Relaxed structures from a DFT study of H2O2 adsorbed on a free monolayer of MoS2, with one top S in 16 missing

They can include metastable forms and reference structures, such as a clean host or a free molecule. Learned potentials proposed many of the starting structures, and made any amorphous part.

A slab (H2Mo16O2S31), relaxed in r2SCAN+rVV10 with the first atom held:
51
Lattice="12.6927 0 0 -6.3464 10.9922 0 0 0 20" pbc="T T F"
S 1.587 0.916 5.052
S 11.075 0.921 5.045
S 4.766 6.427 5.044
S 7.895 6.429 5.044
S -3.2 9.206 5.049
S 3.162 9.203 5.044
S 6.331 9.18 4.991
S 4.748 0.94 5.095
S 7.913 0.94 5.094
S -0.016 3.683 5.07
S 3.168 3.68 5.084
S 6.33 3.681 5.094
S 9.495 3.681 5.082
S -1.606 6.436 5.07
S 1.571 6.434 5.069
S -0.016 9.193 5.085
Mo -0.017 1.823 6.602
Mo 3.156 1.845 6.64
Mo 9.508 1.844 6.637
Mo -1.607 4.599 6.626
Mo 1.575 4.598 6.627
Mo 4.751 4.612 6.638
Mo 7.911 4.612 6.636
Mo -3.217 7.366 6.602
Mo -0.017 7.355 6.627
Mo 3.184 7.363 6.6
Mo 6.328 7.405 6.559
Mo -4.828 10.065 6.568
Mo -1.614 10.099 6.639
Mo 1.582 10.099 6.638
Mo 4.792 10.066 6.557
Mo 6.331 1.854 6.654
S 1.528 0.87 8.154
S 4.735 0.931 8.204
S 7.928 0.932 8.202
S 11.134 0.865 8.153
S -0.017 3.664 8.167
S 3.155 3.69 8.192
S 6.332 3.7 8.202
S 9.507 3.689 8.19
S -1.623 6.445 8.167
S 1.589 6.444 8.165
S 4.784 6.511 8.157
S 7.875 6.51 8.154
S -3.272 9.178 8.157
S -0.016 9.177 8.191
S 3.244 9.175 8.156
O 6.518 9.298 9.79
H 5.566 9.421 9.93
H -5.278 10.806 10.473
O -5.632 10.023 10.925

A slab (H2Mo16O2S31), relaxed in r2SCAN+rVV10 with the first atom held:
51
Lattice="12.6927 0 0 -6.3464 10.9922 0 0 0 20" pbc="T T F"
S 1.587 0.916 5.052
S 11.075 0.922 5.049
S 4.768 6.427 5.049
S 3.163 9.2 5.046
S 6.33 9.179 4.995
S 4.749 0.938 5.099
S 7.914 0.939 5.1
S -0.016 3.682 5.074
S 3.167 3.678 5.088
S 6.332 3.68 5.099
S 9.494 3.679 5.089
S -1.607 6.434 5.076
S 1.572 6.433 5.074
S 7.892 6.428 5.052
S -3.199 9.204 5.057
S -0.016 9.191 5.089
Mo -0.014 1.822 6.605
Mo 3.154 1.841 6.643
Mo 9.509 1.842 6.643
Mo -1.607 4.597 6.632
Mo 1.575 4.597 6.631
Mo 4.751 4.61 6.642
Mo 7.911 4.61 6.644
Mo -3.218 7.362 6.609
Mo -0.016 7.353 6.632
Mo 3.185 7.362 6.604
Mo 6.326 7.405 6.568
Mo -4.832 10.07 6.57
Mo -1.611 10.099 6.644
Mo 1.584 10.096 6.641
Mo 4.792 10.067 6.559
Mo 6.331 1.853 6.659
S 1.527 0.868 8.162
S 4.735 0.931 8.208
S 7.929 0.929 8.207
S 11.139 0.863 8.159
S -0.015 3.663 8.171
S 3.154 3.687 8.195
S 6.33 3.698 8.207
S 9.508 3.686 8.197
S -1.622 6.442 8.172
S 1.591 6.443 8.17
S 4.782 6.506 8.162
S 7.873 6.506 8.161
S -3.272 9.179 8.158
S -0.012 9.175 8.196
S 3.246 9.174 8.159
O 6.477 9.108 9.793
H 6.037 9.965 9.898
H -4.461 9.222 10.465
O 7.383 9.126 10.927

A slab (H2Mo16O2S31), relaxed in r2SCAN+rVV10 with the first atom held:
51
Lattice="12.6927 0 0 -6.3464 10.9922 0 0 0 20" pbc="T T F"
S 1.587 0.916 5.052
S 6.329 9.179 5.002
S 4.746 0.936 5.101
S 7.912 0.936 5.102
S 11.073 0.916 5.053
S -0.018 3.681 5.077
S 3.165 3.676 5.094
S 6.33 3.678 5.101
S 9.492 3.677 5.092
S -1.606 6.432 5.078
S 1.571 6.432 5.077
S 4.766 6.427 5.051
S 7.893 6.426 5.053
S -3.198 9.201 5.053
S -0.017 9.19 5.091
S 3.163 9.201 5.053
Mo -0.017 1.818 6.606
Mo 3.152 1.836 6.648
Mo 9.507 1.84 6.645
Mo -1.609 4.596 6.634
Mo 1.572 4.598 6.634
Mo 4.752 4.61 6.643
Mo 7.909 4.609 6.646
Mo -3.218 7.363 6.608
Mo -0.018 7.353 6.634
Mo 3.183 7.362 6.608
Mo 6.329 7.403 6.57
Mo -4.825 10.067 6.57
Mo -1.616 10.097 6.645
Mo 1.581 10.096 6.645
Mo 4.79 10.066 6.57
Mo 6.328 1.849 6.661
S 1.522 0.861 8.162
S 4.733 0.926 8.211
S 7.926 0.928 8.21
S 11.136 0.863 8.162
S -0.018 3.659 8.173
S 3.153 3.686 8.192
S 6.329 3.694 8.21
S 9.506 3.685 8.198
S -1.623 6.442 8.174
S 1.588 6.443 8.174
S 4.781 6.507 8.163
S 7.877 6.507 8.164
S -3.275 9.176 8.164
S -0.018 9.175 8.198
S 3.241 9.174 8.163
H 4.045 3.307 10.493
O 3.061 1.759 10.911
O 4.14 2.676 11.224
H 2.414 2.008 11.585

A slab (H2Mo16O2S31), relaxed in r2SCAN+rVV10 with the first atom held:
51
Lattice="12.6927 0 0 -6.3464 10.9922 0 0 0 20" pbc="T T F"
S 1.587 0.916 5.052
S 6.333 9.177 5.005
S 4.752 0.933 5.102
S 7.916 0.933 5.104
S 11.077 0.914 5.055
S -0.016 3.678 5.078
S 3.168 3.676 5.088
S 6.334 3.676 5.101
S 9.495 3.675 5.094
S -1.604 6.431 5.08
S 1.573 6.431 5.078
S 4.769 6.424 5.053
S 7.895 6.424 5.055
S -3.194 9.199 5.057
S -0.014 9.19 5.095
S 3.167 9.2 5.059
Mo -0.014 1.817 6.61
Mo 3.155 1.839 6.642
Mo 9.512 1.838 6.647
Mo -1.606 4.594 6.636
Mo 1.576 4.594 6.633
Mo 4.752 4.605 6.642
Mo 7.912 4.607 6.648
Mo -3.216 7.359 6.611
Mo -0.015 7.351 6.637
Mo 3.186 7.357 6.61
Mo 6.332 7.399 6.574
Mo -4.822 10.068 6.57
Mo -1.612 10.095 6.649
Mo 4.797 10.067 6.573
Mo 6.333 1.849 6.662
Mo 1.584 10.095 6.651
S 1.531 0.869 8.162
S 4.734 0.93 8.21
S 7.93 0.929 8.213
S 11.139 0.862 8.167
S -0.014 3.659 8.175
S 3.155 3.683 8.196
S 6.331 3.693 8.21
S 9.509 3.683 8.2
S -1.621 6.439 8.176
S 1.591 6.437 8.175
S 4.784 6.496 8.162
S 7.876 6.505 8.168
S -3.273 9.171 8.166
S -0.015 9.172 8.202
S 3.245 9.17 8.165
H -5.338 9.533 9.844
H 5.021 8.894 10.045
O 6.618 9.822 10.404
O 5.844 8.597 10.463

A slab (H2Mo16O2S31), relaxed in r2SCAN+rVV10 with the first atom held:
51
Lattice="12.6927 0 0 -6.3464 10.9922 0 0 0 20" pbc="T T F"
S 1.587 0.916 5.052
S 6.335 9.165 4.91
S 4.752 0.924 5.083
S 7.917 0.924 5.083
S 11.082 0.916 5.052
S -0.012 3.671 5.067
S 3.168 3.666 5.08
S 6.334 3.665 5.083
S 9.501 3.666 5.08
S -1.598 6.417 5.068
S 1.574 6.417 5.068
S 4.76 6.411 5.051
S 7.909 6.411 5.051
S -3.185 9.178 5.051
S -0.012 9.173 5.08
S 3.161 9.178 5.051
Mo -0.012 1.822 6.606
Mo 3.158 1.827 6.632
Mo 6.334 1.838 6.643
Mo 9.511 1.827 6.632
Mo -1.601 4.584 6.627
Mo 1.578 4.584 6.627
Mo 4.756 4.595 6.631
Mo 7.913 4.595 6.631
Mo -3.2 7.342 6.606
Mo -0.012 7.337 6.626
Mo 3.176 7.341 6.606
Mo 6.335 7.402 6.558
Mo -4.831 10.047 6.557
Mo 4.808 10.047 6.556
Mo -1.611 10.084 6.631
Mo 1.586 10.084 6.631
O 6.334 9.168 7.633
S 1.544 0.861 8.157
S 4.739 0.916 8.194
S 7.93 0.916 8.194
S 11.125 0.861 8.157
S -0.012 3.653 8.172
S 3.162 3.67 8.186
S 6.335 3.681 8.194
S 9.507 3.671 8.185
S -1.613 6.426 8.173
S 1.589 6.426 8.172
S 4.786 6.473 8.158
S 7.884 6.473 8.158
S -3.253 9.169 8.157
S -0.012 9.166 8.185
S 3.229 9.169 8.157
H 6.387 9.025 9.49
O 6.479 8.735 10.409
H 6.328 9.525 10.934
